Relaxed structures: Fd-3m LiGa(110) on F-43m AlSb(110)

1 cell of LiGa(110) on 1 of AlSb(110), with [1-10] along [1-10]; the film is strained by +0.4% and +0.4% in the plane and +0.1% along its normal. The learned potential PET-MAD placed the film on the substrate, for up to three pairs of terminations. DFT then relaxed up to 6 Å on each side of the interface, with the rest of the substrate held and the rest of the film rigid, and the same atoms of each slab alone.

The interface (11 Al, 12 Ga, 12 Li and 11 Sb atoms), relaxed in r2SCAN+rVV10:
46
Lattice="4.3594 0 0 0 6.1652 0 0 0 50.4" pbc="T T F"
Sb 2.175 1.735 7.551
Al 4.353 0.486 8.361
Al 2.182 3.056 9.879
Sb 0.002 4.606 10.018
Sb 2.181 1.57 12.132
Al 4.359 0.02 12.177
Al 2.18 3.083 14.334
Sb 0 4.624 14.334
Al 0 0 16.514
Sb 2.18 1.541 16.514
Al 2.18 3.083 18.694
Sb 0 4.624 18.694
Al 0 0 20.873
Sb 2.18 1.541 20.873
Al 2.18 3.083 23.053
Sb 0 4.624 23.053
Al 4.357 0 25.219
Sb 2.177 1.53 25.221
Al 2.176 3.086 27.374
Sb 4.356 4.612 27.385
Sb 2.175 1.57 29.571
Al 4.355 6.006 29.646
Li 4.354 1.723 31.683
Ga 4.354 4.607 31.779
Li 2.174 6.056 31.755
Ga 2.174 3.231 31.853
Ga 4.355 0.052 33.913
Ga 2.175 1.558 33.926
Li 4.355 3.113 33.955
Li 2.175 4.711 34.036
Li 4.355 1.565 36.128
Ga 2.175 3.112 36.123
Ga 4.355 4.659 36.132
Li 2.175 0.056 36.155
Ga 4.356 0.019 38.339
Ga 2.175 1.577 38.338
Li 4.353 3.119 38.347
Li 2.176 4.645 38.346
Li 2.174 0 40.499
Li 4.354 1.599 40.499
Ga 2.172 3.133 40.558
Ga 4.351 4.631 40.562
Ga 4.353 0.108 42.675
Ga 2.173 1.497 42.675
Li 4.348 2.984 42.935
Li 2.168 4.78 42.925

The strained slab of Fd-3m LiGa(110) alone (12 Ga and 12 Li atoms), relaxed in r2SCAN+rVV10:
24
Lattice="4.3594 0 0 0 6.1652 0 0 0 25.6" pbc="T T F"
Li 4.354 1.709 7.001
Li 2.174 6.031 6.965
Ga 2.175 3.189 7.354
Ga 4.354 4.56 7.357
Ga 4.354 0.053 9.419
Ga 2.174 1.529 9.412
Li 4.353 3.06 9.511
Li 2.174 4.694 9.503
Li 2.176 0.038 11.679
Li 4.356 1.549 11.683
Ga 2.175 3.102 11.695
Ga 4.355 4.65 11.697
Ga 4.355 0.014 13.899
Ga 2.175 1.572 13.898
Li 4.353 3.114 13.907
Li 2.176 4.64 13.906
Li 4.353 1.594 16.059
Ga 2.171 3.128 16.118
Ga 4.351 4.626 16.122
Li 2.173 6.16 16.059
Ga 4.352 0.103 18.235
Ga 2.172 1.492 18.235
Li 4.347 2.979 18.495
Li 2.167 4.775 18.485
